Relaxed point defects in HgS (P3221)

Each is one defect in a periodic cell, named by the atoms that it adds and removes. Nearby atoms may have rearranged, and its site needn't be the most stable one. Unless it was free, the lattice is the bulk crystal's, which may come from another functional.

La in place of one Hg atom (Hg26LaS27, charge -1), relaxed in r2SCAN+rVV10:
54
Lattice="6.2414 -3.6035 -9.5335 0 7.207 -9.5335 6.2414 3.6035 9.5335" pbc="T T T"
Hg 5.803 4.744 -16.02
S 5.309 1.905 -14.207
S 3.128 5.419 -14.204
La 7.82 3.693 -12.838
S 5.632 4.94 -11.457
S 9.415 5.46 -11.136
S 7.263 1.692 -10.939
Hg 7.61 6.048 -9.579
Hg 3.84 6.511 -9.585
Hg 7.626 -0.964 -9.546
Hg 5.587 2.547 -9.456
Hg 11.888 6.187 -9.506
S 6.136 0.061 -7.949
S 8.409 3.702 -7.922
S 6.273 7.158 -7.902
S 10.387 7.227 -7.936
S 4.148 3.533 -7.819
S 1.724 7.221 -7.719
Hg 1.478 4.779 -6.564
Hg 7.662 1.096 -6.352
Hg 3.43 8.261 -6.387
Hg 3.552 1.027 -6.308
Hg 5.703 4.571 -6.321
Hg 9.914 4.782 -6.345
Hg 7.832 8.139 -6.328
S 7.36 -1.347 -4.926
S 9.348 1.912 -4.794
S 3.123 5.324 -4.819
S 5.13 8.955 -4.796
S 7.286 5.377 -4.693
S 5.093 1.744 -4.59
Hg 5.417 -0.215 -3.193
Hg 9.575 0.062 -3.248
Hg 3.148 3.522 -3.207
Hg 11.651 3.627 -3.157
Hg 5.448 7.181 -3.171
Hg 7.391 3.533 -3.148
Hg 9.578 7.231 -3.079
S 7.246 1.736 -1.551
S 2.993 1.775 -1.571
S 11.354 1.804 -1.597
S 5.123 5.34 -1.612
S 9.347 5.38 -1.55
S 7.174 8.927 -1.609
Hg 5.549 2.423 0.011
Hg 9.73 2.553 0.013
Hg 3.565 6.132 0.043
Hg 7.7 6.125 0.016
S 4.104 3.532 1.589
S 8.293 3.585 1.635
S 6.187 7.107 1.591
Hg 5.615 4.562 3.18
S 7.202 5.371 4.807
Hg 7.412 3.529 6.349

La in place of one Hg atom (Hg26LaS27, charge +1), loosely relaxed in HSE06:
54
Lattice="6.2414 -3.6035 -9.5335 0 7.207 -9.5335 6.2414 3.6035 9.5335" pbc="T T T"
Hg 5.686 4.724 -16.066
S 5.227 1.826 -14.168
La 7.073 3.617 -12.706
S 9.167 5.293 -11.315
S 5.234 5.376 -11.256
S 7.38 1.635 -10.851
Hg 3.618 6.031 -9.556
Hg 7.71 -1.013 -9.526
Hg 7.779 6.11 -9.54
Hg 5.682 2.432 -9.379
S 6.196 0.012 -7.953
S 4.21 3.682 -7.964
S 10.437 7.128 -7.972
S 2.22 7.186 -7.997
S 6.313 7.193 -8.007
S 8.434 3.667 -7.924
Hg 5.748 4.628 -6.406
Hg 1.552 4.671 -6.353
Hg 3.651 8.222 -6.381
Hg 7.739 8.234 -6.4
Hg 3.534 0.995 -6.336
Hg 7.706 0.988 -6.338
Hg 9.863 4.739 -6.327
S 7.369 -1.664 -5.066
S 5.103 1.843 -4.754
S 9.328 1.809 -4.769
S 7.296 5.372 -4.76
S 5.227 8.997 -4.758
S 9.327 8.977 -4.784
S 2.928 5.53 -4.588
Hg 5.358 0.049 -3.211
Hg 9.491 -0.017 -3.235
Hg 7.428 3.569 -3.2
Hg 5.364 7.22 -3.174
Hg 9.333 7.195 -3.208
Hg 3.243 3.641 -3.128
Hg 11.604 3.556 -3.138
S 3.107 1.827 -1.574
S 7.227 1.801 -1.608
S 11.351 1.76 -1.587
S 5.229 5.451 -1.578
S 9.329 5.451 -1.588
S 7.329 9.06 -1.581
Hg 5.621 2.574 -0.019
Hg 9.751 2.581 -0.029
Hg 3.621 6.161 0.043
Hg 7.714 6.16 0.019
Hg 5.759 9.766 0.054
S 4.198 3.633 1.574
S 8.33 3.625 1.568
S 6.317 7.252 1.614
Hg 5.641 4.626 3.202
S 7.225 5.426 4.803
Hg 7.446 3.647 6.375

La in place of one Hg atom (Hg26LaS27, charge -1), loosely relaxed in HSE06:
54
Lattice="6.2414 -3.6035 -9.5335 0 7.207 -9.5335 6.2414 3.6035 9.5335" pbc="T T T"
Hg 5.816 4.738 -16.043
S 5.299 1.875 -14.207
S 3.099 5.39 -14.2
La 7.788 3.687 -12.826
S 5.646 4.944 -11.475
S 9.382 5.455 -11.157
S 7.256 1.721 -10.935
Hg 7.63 -0.946 -9.555
Hg 7.616 6.055 -9.587
Hg 3.853 6.522 -9.59
Hg 5.589 2.556 -9.459
Hg 11.889 6.192 -9.518
S 6.17 0.068 -7.948
S 8.439 3.708 -7.914
S 6.313 7.156 -7.902
S 10.419 7.221 -7.937
S 4.177 3.518 -7.804
S 1.742 7.225 -7.703
Hg 1.501 4.785 -6.566
Hg 3.444 8.256 -6.389
Hg 3.562 1.008 -6.305
Hg 7.676 1.071 -6.343
Hg 5.7 4.57 -6.31
Hg 9.935 4.768 -6.349
Hg 7.846 8.127 -6.331
S 7.344 -1.383 -4.933
S 9.331 1.881 -4.783
S 3.087 5.339 -4.794
S 5.111 8.935 -4.788
S 7.275 5.357 -4.693
S 5.075 1.722 -4.585
Hg 5.413 -0.223 -3.199
Hg 9.548 0.053 -3.242
Hg 3.132 3.537 -3.211
Hg 5.434 7.184 -3.165
Hg 7.377 3.537 -3.146
Hg 11.632 3.627 -3.149
Hg 9.58 7.234 -3.07
S 2.975 1.804 -1.586
S 7.232 1.761 -1.552
S 11.336 1.818 -1.602
S 5.106 5.369 -1.61
S 9.331 5.399 -1.552
S 7.147 8.943 -1.627
Hg 5.55 2.424 0.008
Hg 9.738 2.562 0.013
Hg 3.571 6.147 0.047
Hg 7.708 6.14 0.014
S 4.14 3.539 1.587
S 8.324 3.589 1.631
S 6.225 7.115 1.594
Hg 5.627 4.556 3.178
S 7.185 5.354 4.809
Hg 7.392 3.536 6.351

One interstitial F atom (FHg27S27, charge +1), loosely relaxed in r2SCAN+rVV10:
55
Lattice="6.2414 -3.6035 -9.5335 0 7.207 -9.5335 6.2414 3.6035 9.5335" pbc="T T T"
Hg 5.01 4.656 -15.787
S 7.153 5.069 -14.667
Hg 7.525 3.546 -12.738
S 5.42 5.314 -11.435
S 9.268 5.319 -11.283
S 7.218 1.718 -11.148
Hg 3.544 5.496 -9.814
Hg 7.638 6.07 -9.636
Hg 7.74 -0.951 -9.507
Hg 5.604 2.442 -9.523
Hg 9.807 2.595 -9.534
F 2.918 7.35 -8.785
S 10.236 7.13 -8.147
S 6.153 0.013 -7.996
S 8.262 3.585 -8.017
S 4.135 3.678 -8.027
S 6.187 7.165 -8.023
S 1.82 7.84 -6.895
Hg 7.655 0.959 -6.368
Hg 9.737 4.549 -6.38
Hg 5.618 4.722 -6.412
Hg 7.663 8.164 -6.411
Hg 3.503 0.968 -6.302
Hg 1.527 4.677 -6.273
S 9.277 1.768 -4.802
S 5.126 1.854 -4.781
S 7.253 5.378 -4.769
S 11.346 5.403 -4.805
S 1.072 1.882 -4.684
S 3.167 5.455 -4.706
S 9.245 8.959 -4.743
Hg 9.477 0.019 -3.179
Hg 5.318 0.095 -3.186
Hg 7.385 3.571 -3.197
Hg 11.567 3.626 -3.186
Hg 9.522 7.075 -3.234
Hg 3.263 3.663 -3.121
Hg 5.487 7.227 -3.09
Hg 1.282 0.193 -2.969
S 11.348 1.774 -1.662
S 7.234 1.789 -1.591
S 9.318 5.353 -1.566
S 3.156 1.887 -1.515
S 5.246 5.444 -1.519
S 7.437 9.117 -1.44
Hg 5.638 2.534 0.046
Hg 9.748 2.519 -0.028
Hg 7.699 6.103 0.059
Hg 5.795 9.83 0.141
S 8.305 3.586 1.585
S 4.241 3.655 1.643
S 6.31 7.284 1.637
Hg 5.707 4.703 3.241
Hg 3.949 1.307 3.396
S 5.607 1.911 4.978

One interstitial F atom (FHg72S72, charge -1), relaxed in r2SCAN+rVV10:
145
Lattice="6.2414 -10.8105 9.5335 -12.4828 0 9.5335 -8.3219 -14.414 0" pbc="T T T"
Hg -6.877 -11.743 0.171
S -10.283 -14.392 1.63
S -2.055 -7.155 1.594
S -4.141 -3.587 1.594
F -6.247 -11.88 2.555
Hg -7.003 -9.7 3.144
Hg -6.795 -17.022 3.172
Hg -4.717 -13.538 3.153
Hg -8.789 -13.406 3.217
Hg -2.6 -9.776 3.157
Hg -4.752 -6.218 3.175
Hg -0.562 -6.167 3.182
Hg -2.654 -2.604 3.184
S -3.139 -12.658 4.724
S -5.289 -9.03 4.72
S -9.361 -16.269 4.781
S -5.204 -16.295 4.817
S -11.438 -12.65 4.771
S -9.456 -9.012 4.819
S -1.06 -9.016 4.809
S -7.299 -5.437 4.768
S -3.146 -5.448 4.772
S 1.045 -5.441 4.799
S -5.201 -1.829 4.772
S -7.347 -12.704 4.978
Hg -5.133 -10.87 6.247
Hg -3.009 -14.415 6.345
Hg -13.353 -10.833 6.331
Hg -7.131 -7.262 6.318
Hg -3.028 -7.248 6.348
Hg -9.238 -18.061 6.363
Hg -5.072 -18.072 6.402
Hg -15.485 -14.411 6.371
Hg -11.282 -14.435 6.364
Hg -9.241 -10.851 6.351
Hg -0.927 -10.825 6.367
Hg -11.318 -7.214 6.367
Hg 1.165 -7.236 6.373
Hg -9.225 -3.629 6.351
Hg -5.056 -3.624 6.353
Hg -7.265 -14.516 6.49
S -1.058 -19.756 7.931
S -11.435 -16.232 7.945
S 1.042 -16.187 7.937
S -13.48 -12.65 7.889
S -5.196 -12.587 7.932
S -7.302 -9.018 7.944
S -3.149 -9.023 7.946
S -9.377 -5.41 7.949
S -5.204 -5.423 7.933
S -7.249 -1.835 7.9
S -5.208 -19.859 7.992
S -7.304 -16.314 8.042
S -3.124 -16.188 7.951
S -9.385 -12.609 7.986
S -1.052 -12.61 7.954
S 3.114 -12.598 7.969
S -11.475 -8.999 7.964
S 1.011 -9.027 7.954
S 5.155 -9.042 7.952
S -1.056 -5.431 7.955
S -17.771 -12.571 8.088
Hg -10.989 -19.062 9.541
Hg -2.708 -19.021 9.533
Hg -17.19 -15.549 9.499
Hg -13.04 -15.435 9.533
Hg -4.743 -15.427 9.549
Hg -0.589 -15.447 9.533
Hg 3.573 -15.414 9.533
Hg -15.014 -11.753 9.471
Hg -6.809 -11.806 9.517
Hg -2.679 -11.836 9.531
Hg -4.755 -8.25 9.537
Hg -17.209 -8.244 9.539
Hg -13.085 -8.19 9.536
Hg -8.91 -8.226 9.53
Hg -0.606 -8.24 9.535
Hg -6.804 -4.675 9.546
Hg -10.997 -4.641 9.537
Hg -4.763 -22.673 9.568
Hg -6.839 -19.096 9.578
Hg -8.922 -15.492 9.602
Hg -10.967 -11.81 9.577
Hg 1.501 -11.821 9.553
Hg -13.004 -1.008 9.559
S -2.321 -21.394 11.011
S -16.463 -10.694 11.001
S -6.27 -21.657 11.143
S -12.466 -18.053 11.129
S -4.185 -17.952 11.123
S 0.019 -17.981 11.081
S -18.668 -14.673 11.131
S -14.531 -14.427 11.1
S -10.399 -14.412 11.14
S -6.234 -14.404 11.125
S -2.057 -14.412 11.126
S -8.28 -10.811 11.128
S -4.141 -10.824 11.137
S 0.02 -10.818 11.144
S -10.37 -7.226 11.141
S -6.218 -7.238 11.139
S -2.078 -7.234 11.134
S -12.466 -3.652 11.145
S -8.282 -3.693 11.148
S -8.314 -18.067 11.167
S -12.441 -10.8 11.16
Hg -6.81 -24.232 12.722
Hg -13.063 -20.652 12.738
Hg -8.931 -20.633 12.733
Hg -4.802 -20.607 12.729
Hg -15.154 -17.026 12.712
Hg -11.001 -17.009 12.706
Hg -6.826 -17.017 12.723
Hg -2.677 -16.999 12.711
Hg -13.085 -13.412 12.72
Hg -8.914 -13.389 12.718
Hg -4.748 -13.41 12.716
Hg -0.575 -13.415 12.718
Hg -10.953 -9.806 12.741
Hg -6.809 -9.817 12.735
Hg -2.672 -9.808 12.732
Hg -8.885 -6.232 12.74
S -9.409 -23.428 14.338
S -15.599 -19.865 14.332
S -11.452 -19.885 14.331
S -7.306 -19.839 14.304
S -13.528 -16.218 14.271
S -9.386 -16.206 14.277
S -5.235 -16.221 14.324
S -11.467 -12.617 14.299
S -7.3 -12.611 14.302
S -3.127 -12.647 14.301
S -9.351 -9.02 14.325
S -5.203 -9.03 14.33
Hg -15.451 -21.629 15.95
Hg -13.387 -17.988 15.873
Hg -9.25 -17.991 15.861
Hg -11.314 -14.392 15.896
Hg -7.148 -14.398 15.893
Hg -9.196 -10.793 15.934
Hg -5.058 -10.791 15.943
Hg -11.376 -21.623 15.995
S -9.359 -19.774 17.438
S -7.305 -16.194 17.471
S -5.227 -12.641 17.451

One interstitial P atom (Hg27PS27, charge -3), loosely relaxed in r2SCAN+rVV10:
55
Lattice="6.2414 -3.6035 -9.5335 0 7.207 -9.5335 6.2414 3.6035 9.5335" pbc="T T T"
S 5.238 1.922 -14.309
Hg 3.445 3.654 -12.716
Hg 7.575 3.618 -12.632
S 5.364 5.415 -11.181
S 7.365 1.728 -11.108
S 9.441 5.397 -11.107
Hg 3.59 5.892 -9.67
Hg 5.641 2.424 -9.517
Hg 7.683 6.073 -9.509
S 1.842 6.32 -8.092
S 8.318 3.704 -7.996
S 10.295 7.225 -8.017
S 6.174 7.285 -7.979
S 6.069 0.257 -7.871
S 4.179 3.602 -7.932
Hg 3.745 1.12 -6.457
Hg 5.611 -2.344 -6.423
Hg 7.663 1.252 -6.367
Hg 9.766 4.859 -6.396
Hg 5.591 4.806 -6.348
Hg 1.405 4.419 -6.088
S 3.239 -1.731 -4.807
S 9.391 1.873 -4.76
S 7.342 5.5 -4.779
S 1.01 1.874 -4.705
S 5.269 1.976 -4.718
S 3.152 5.483 -4.722
S 7.217 -1.633 -4.464
Hg 9.478 -0.047 -3.255
Hg 1.516 -0.035 -3.246
Hg 11.697 3.637 -3.241
Hg 3.557 3.665 -3.161
Hg 7.637 3.664 -3.177
Hg 5.574 7.251 -3.21
Hg 5.515 0.138 -3.143
S 3.305 1.732 -1.715
S 7.324 8.89 -1.74
S 7.38 1.843 -1.557
S 11.463 1.851 -1.588
S 5.288 5.423 -1.626
S 9.445 5.427 -1.571
Hg 1.21 2.208 -0.292
Hg 5.566 9.572 -0.053
Hg 5.502 2.394 -0.021
Hg 9.675 2.359 0.048
Hg 7.7 6.033 0.037
Hg 3.533 6.082 -0.026
S 4.15 3.804 1.473
S 8.311 3.664 1.633
S 6.199 7.123 1.618
P 1.664 1.105 1.889
Hg 7.695 1.201 3.146
Hg 5.624 4.766 3.161
Hg 3.549 1.522 3.305
S 5.383 1.949 4.806

One interstitial P atom (Hg27PS27, charge -1), loosely relaxed in r2SCAN+rVV10:
55
Lattice="6.2414 -3.6035 -9.5335 0 7.207 -9.5335 6.2414 3.6035 9.5335" pbc="T T T"
Hg 5.49 4.641 -15.9
S 5.217 1.813 -14.297
Hg 7.478 3.627 -12.864
S 5.391 5.337 -11.277
S 7.311 1.904 -11.195
S 9.381 5.4 -11.104
Hg 3.789 6.095 -9.665
Hg 7.82 -0.722 -9.637
Hg 5.683 2.594 -9.557
Hg 11.634 5.844 -9.501
Hg 7.708 6.148 -9.526
S 6.271 0.258 -8.048
S 8.342 3.616 -7.969
S 4.21 3.564 -7.916
S 6.252 7.213 -7.927
S 10.086 7.197 -7.859
P 2.428 6.724 -7.813
Hg 7.751 1.077 -6.35
Hg 1.528 4.661 -6.37
Hg 9.81 4.66 -6.352
Hg 3.675 8.213 -6.369
Hg 3.612 1.028 -6.348
Hg 5.65 4.62 -6.304
Hg 7.79 8.224 -6.347
S 7.267 -1.779 -4.899
S 5.229 1.81 -4.751
S 3.08 -1.739 -4.673
S 1.064 1.789 -4.658
S 9.357 1.817 -4.731
S 3.179 5.335 -4.661
S 7.293 5.406 -4.723
Hg 5.45 -0.021 -3.246
Hg 9.578 -0.019 -3.189
Hg 11.582 3.615 -3.185
Hg 3.349 3.558 -3.126
Hg 7.469 3.601 -3.144
Hg 5.405 7.206 -3.143
Hg 9.467 7.252 -3.112
S 7.32 1.806 -1.555
S 11.436 1.818 -1.602
S 9.385 5.421 -1.556
S 7.283 8.868 -1.62
S 3.211 1.816 -1.521
S 5.248 5.395 -1.54
Hg 5.663 2.543 0.024
Hg 9.831 2.525 0.032
Hg 3.563 6.149 -0.011
Hg 7.723 6.147 0.032
S 0.864 0.52 0.956
S 4.226 3.588 1.65
S 8.359 3.622 1.598
S 6.216 7.148 1.625
Hg 5.716 4.594 3.258
S 5.185 1.858 4.876
Hg 7.424 3.559 6.457

One interstitial P atom (Hg27PS27, charge +1), loosely relaxed in r2SCAN+rVV10:
55
Lattice="6.2414 -3.6035 -9.5335 0 7.207 -9.5335 6.2414 3.6035 9.5335" pbc="T T T"
Hg 5.657 4.689 -15.832
Hg 7.548 3.496 -12.914
S 5.833 5.343 -11.441
S 7.345 1.787 -11.214
S 9.424 5.464 -11.095
Hg 4.176 5.917 -9.898
Hg 7.704 -0.885 -9.711
Hg 5.753 2.503 -9.569
Hg 9.751 2.56 -9.573
Hg 7.743 6.194 -9.471
Hg 11.347 6.208 -9.446
P 2.102 5.855 -8.832
S 6.272 0.098 -8.015
S 8.342 3.673 -7.984
S 1.78 7.708 -7.969
S 4.31 3.478 -7.93
S 6.237 7.251 -7.906
S 10.18 7.371 -7.684
Hg 7.752 1.073 -6.4
Hg 5.743 4.577 -6.361
Hg 3.58 8.365 -6.36
Hg 3.61 1.043 -6.345
Hg 1.331 4.408 -6.291
Hg 9.772 4.676 -6.31
Hg 7.648 8.368 -6.226
S 7.439 -1.787 -4.858
S 3.068 5.369 -4.921
S 9.335 1.833 -4.76
S 5.221 1.869 -4.767
S 7.271 5.447 -4.72
S 11.337 5.463 -4.654
S 5.248 8.999 -4.671
S 2.992 -1.683 -4.497
Hg 5.616 0.052 -3.303
Hg 3.337 3.595 -3.296
Hg 9.543 0.055 -3.169
Hg 11.546 3.589 -3.157
Hg 5.275 7.131 -3.199
Hg 1.507 0.095 -3.051
Hg 7.466 3.662 -3.13
Hg 9.409 7.235 -3.059
S 3.161 1.821 -1.658
S 7.347 1.857 -1.553
S 5.138 5.362 -1.608
S 11.417 1.819 -1.515
S 9.302 5.478 -1.46
S 7.189 9.301 -1.11
Hg 5.689 2.536 0.034
Hg 9.794 2.626 0.057
Hg 7.587 6.137 0.082
S 4.155 3.519 1.589
S 8.315 3.61 1.675
S 6.013 7.049 1.655
Hg 5.591 4.577 3.225
S 7.147 5.432 4.839

One interstitial P atom (Hg27PS27, charge +3), loosely relaxed in r2SCAN+rVV10:
55
Lattice="6.2414 -3.6035 -9.5335 0 7.207 -9.5335 6.2414 3.6035 9.5335" pbc="T T T"
Hg 5.632 4.682 -15.897
S 7.436 5.314 -14.427
S 5.316 1.797 -14.341
Hg 7.571 3.488 -12.82
S 5.703 5.294 -11.425
S 7.472 1.75 -11.14
S 9.275 5.426 -11.137
Hg 3.944 5.304 -9.846
Hg 7.518 -1.043 -9.688
Hg 11.073 6.513 -9.635
Hg 5.859 2.402 -9.479
Hg 9.836 2.631 -9.522
Hg 7.59 6.117 -9.479
P 1.701 5.726 -9.18
S 8.392 3.682 -7.955
S 1.665 7.383 -7.982
S 6.234 0.044 -7.93
S 4.392 3.504 -7.897
S 6.113 7.194 -7.908
S 10.052 7.465 -7.682
Hg 7.739 1.069 -6.37
Hg 3.593 1.174 -6.36
Hg 9.877 4.689 -6.366
Hg 5.792 4.642 -6.295
Hg 3.445 8.398 -6.328
Hg 7.471 8.31 -6.212
Hg 1.435 4.391 -5.835
S 9.326 1.837 -4.735
S 5.211 1.869 -4.715
S 3.348 5.419 -4.709
S 7.398 5.44 -4.681
S 5.218 8.964 -4.655
Hg 2.033 0.28 -3.295
Hg 9.39 0.012 -3.204
Hg 5.551 0.057 -3.217
Hg 9.389 7.295 -3.168
Hg 3.492 3.635 -3.095
Hg 7.526 3.616 -3.122
Hg 11.514 3.652 -3.144
Hg 5.384 7.109 -3.148
S 3.124 1.788 -1.555
S 9.531 5.532 -1.605
S 7.325 1.837 -1.515
S 11.366 1.924 -1.477
S 5.351 5.427 -1.401
S 6.872 9.516 -1.405
Hg 7.633 5.792 -0.023
Hg 5.668 2.409 0.128
Hg 9.717 2.703 0.085
S 6.821 7.833 1.32
S 8.237 3.816 1.635
S 4.09 3.411 1.654
Hg 5.511 4.433 3.31
S 7.052 5.572 4.722
S 9.189 1.953 4.881

One interstitial P atom (Hg27PS27, atomic moments summing to 0.6 μB), loosely relaxed in r2SCAN+rVV10:
55
Lattice="6.2414 -3.6035 -9.5335 0 7.207 -9.5335 6.2414 3.6035 9.5335" pbc="T T T"
Hg 5.454 4.616 -15.834
S 5.208 1.79 -14.298
Hg 7.466 3.637 -12.844
S 5.375 5.321 -11.292
S 7.295 1.898 -11.195
S 9.359 5.399 -11.13
Hg 7.802 -0.633 -9.681
Hg 3.756 5.99 -9.677
Hg 5.663 2.586 -9.561
Hg 11.668 5.923 -9.554
Hg 7.715 6.144 -9.53
S 6.255 0.249 -8.054
S 8.336 3.615 -7.974
S 4.198 3.562 -7.919
S 6.252 7.196 -7.936
S 10.185 7.155 -7.913
P 2.535 6.831 -7.808
Hg 7.739 1.074 -6.357
Hg 9.808 4.629 -6.352
Hg 3.592 1.005 -6.349
Hg 1.508 4.574 -6.289
Hg 5.672 4.6 -6.33
Hg 3.737 8.241 -6.262
Hg 7.752 8.212 -6.344
S 7.266 -1.782 -4.897
S 5.206 1.805 -4.759
S 1.048 1.79 -4.691
S 9.348 1.815 -4.74
S 3.166 5.367 -4.709
S 7.28 5.394 -4.727
Hg 5.441 -0.012 -3.237
Hg 9.539 0.004 -3.176
Hg 3.366 3.565 -3.173
Hg 7.447 3.588 -3.155
Hg 11.566 3.597 -3.178
Hg 5.425 7.208 -3.108
Hg 9.468 7.213 -3.147
S 7.292 1.796 -1.566
S 11.435 1.804 -1.59
S 9.378 5.409 -1.568
S 7.302 8.932 -1.572
S 3.164 1.843 -1.536
S 5.221 5.386 -1.542
Hg 5.661 2.535 0.031
Hg 9.825 2.531 0.027
Hg 7.743 6.139 0.034
Hg 3.564 6.172 -0.009
S 0.962 0.588 1.061
S 4.207 3.559 1.648
S 8.346 3.6 1.591
S 6.261 7.198 1.607
Hg 5.688 4.584 3.244
S 9.315 1.828 4.833
S 5.262 1.876 4.929
Hg 7.446 3.596 6.457

One interstitial P atom (Hg27PS27, charge +2, atomic moments summing to 0.6 μB), loosely relaxed in r2SCAN+rVV10:
55
Lattice="6.2414 -3.6035 -9.5335 0 7.207 -9.5335 6.2414 3.6035 9.5335" pbc="T T T"
Hg 5.649 4.668 -15.841
S 5.144 1.865 -14.227
S 2.973 5.487 -14.069
Hg 7.531 3.486 -12.883
S 5.713 5.272 -11.431
S 7.362 1.768 -11.18
S 9.397 5.451 -11.139
Hg 7.584 -0.896 -9.776
Hg 9.776 2.594 -9.596
Hg 4.222 5.624 -9.63
Hg 5.772 2.415 -9.496
Hg 7.71 6.142 -9.505
Hg 11.259 6.296 -9.531
P 1.969 5.927 -8.923
S 6.245 0.081 -7.989
S 8.361 3.673 -7.991
S 6.193 7.203 -7.953
S 1.77 7.728 -7.986
S 4.341 3.485 -7.869
S 10.148 7.385 -7.683
Hg 7.747 1.078 -6.4
Hg 3.588 1.021 -6.315
Hg 5.795 4.548 -6.289
Hg 9.793 4.695 -6.332
Hg 7.575 8.384 -6.27
Hg 1.363 4.38 -6.205
S 3.097 5.402 -4.87
S 7.407 -1.799 -4.84
S 9.339 1.845 -4.771
S 5.201 1.844 -4.736
S 7.336 5.443 -4.693
S 5.272 9.003 -4.692
Hg 5.286 7.102 -3.25
Hg 5.582 0.043 -3.227
Hg 9.534 0.058 -3.194
Hg 1.836 0.187 -3.218
Hg 3.399 3.635 -3.241
Hg 11.554 3.596 -3.184
Hg 7.496 3.641 -3.111
Hg 9.463 7.207 -3.074
S 3.142 1.83 -1.629
S 5.179 5.375 -1.601
S 7.328 1.828 -1.547
S 11.398 1.849 -1.516
S 9.376 5.461 -1.451
S 7.138 9.433 -1.177
Hg 5.676 2.477 0.067
Hg 9.764 2.619 0.072
Hg 7.662 6.141 0.072
S 4.126 3.512 1.583
S 6.114 7.156 1.595
S 8.284 3.617 1.689
Hg 3.525 1.268 3.205
Hg 5.559 4.615 3.191
S 7.103 5.518 4.789

One interstitial Mg atom (Hg27MgS27, charge +2), relaxed in r2SCAN+rVV10:
55
Lattice="6.2414 -3.6035 -9.5335 0 7.207 -9.5335 6.2414 3.6035 9.5335" pbc="T T T"
Hg 5.639 4.69 -15.959
S 5.159 1.878 -14.287
S 3.13 5.413 -14.244
Hg 7.467 3.552 -12.833
S 9.325 5.315 -11.145
S 5.236 5.397 -11.101
Hg 7.027 -0.419 -10.886
S 7.38 2.06 -10.918
Hg 7.714 6.124 -9.558
Hg 5.542 2.688 -9.506
Hg 3.615 6.096 -9.485
S 6.478 -0.176 -8.093
S 10.408 7.256 -8.028
S 8.373 3.626 -7.926
S 6.307 7.228 -7.947
S 4.139 3.666 -7.849
S 2.193 7.125 -7.82
Hg 7.714 1.131 -6.501
Hg 9.812 4.796 -6.425
Hg 3.593 1.025 -6.275
Hg 5.691 4.634 -6.294
Hg 7.784 8.209 -6.319
Hg 1.47 4.423 -6.161
Hg 3.699 7.884 -6.085
S 7.242 -1.789 -4.792
S 9.323 1.685 -4.789
S 1.03 1.754 -4.663
S 5.206 1.824 -4.686
S 7.305 5.411 -4.701
S 5.273 8.969 -4.672
S 3.065 5.362 -4.631
Hg 11.112 3.492 -3.487
Hg 9.387 -0.19 -3.287
Hg 5.385 -0.027 -3.164
Hg 7.466 3.596 -3.152
Hg 5.53 7.212 -3.053
Hg 9.562 7.217 -3.13
Hg 3.67 3.609 -3.023
S 11.22 1.779 -1.74
S 7.37 1.771 -1.6
S 5.276 5.383 -1.521
S 9.435 5.434 -1.511
S 7.353 8.982 -1.479
S 2.978 1.843 -1.436
Hg 9.748 2.545 0.03
Hg 5.684 9.765 0.029
Hg 5.853 2.5 0.081
Hg 7.798 6.128 0.119
Hg 3.679 6.214 0.074
Mg 2.348 2.235 0.971
S 4.296 3.632 1.513
S 8.363 3.636 1.646
S 6.271 7.152 1.665
Hg 5.632 4.542 3.325
Hg 7.516 3.529 6.413

One interstitial Mg atom (Hg27MgS27), relaxed in r2SCAN+rVV10:
55
Lattice="6.2414 -3.6035 -9.5335 0 7.207 -9.5335 6.2414 3.6035 9.5335" pbc="T T T"
Hg 5.679 4.686 -16.011
S 5.225 1.963 -14.392
Hg 5.497 0.257 -12.679
Hg 7.432 3.614 -12.722
S 7.272 1.755 -11.177
S 9.335 5.372 -11.209
S 5.247 5.4 -11.112
Hg 6.562 -2.242 -10.233
Hg 7.758 6.159 -9.561
Hg 5.695 2.477 -9.497
Hg 3.68 6.101 -9.432
S 6.42 -0.073 -8.114
S 8.353 3.687 -8.013
S 10.38 7.226 -8.013
S 6.333 7.256 -7.953
S 4.252 3.627 -7.945
S 2.308 7.284 -7.828
Hg 7.589 1.09 -6.402
Hg 9.798 4.693 -6.351
Hg 3.624 1.038 -6.282
Hg 5.723 4.602 -6.307
Hg 7.824 8.255 -6.348
Hg 1.505 4.535 -6.179
Hg 3.786 8.006 -6.087
S 9.311 1.774 -4.893
S 7.276 -1.813 -4.801
S 5.272 1.826 -4.758
S 3.154 -1.731 -4.716
S 3.179 5.38 -4.69
S 7.341 5.416 -4.727
S 0.991 1.819 -4.559
S 5.359 9.049 -4.639
Hg 9.376 -0.106 -3.353
Hg 7.557 3.603 -3.157
Hg 5.378 0.09 -3.069
Hg 9.588 7.266 -3.139
Hg 3.444 3.643 -3.047
Hg 5.556 7.256 -3.043
S 10.632 2.057 -1.98
S 7.321 1.773 -1.617
S 9.381 5.462 -1.553
S 3.354 1.84 -1.504
S 5.289 5.433 -1.506
S 7.401 8.853 -1.505
Hg 5.668 2.501 -0.037
Hg 3.645 6.227 0.037
Hg 9.606 2.727 0.058
Hg 7.771 6.179 0.081
Hg 5.671 9.535 0.12
Mg 2.304 2.397 0.729
S 4.276 3.689 1.543
S 6.29 7.202 1.687
S 8.26 3.712 1.754
Hg 5.518 4.684 3.424
Hg 7.587 3.488 6.41
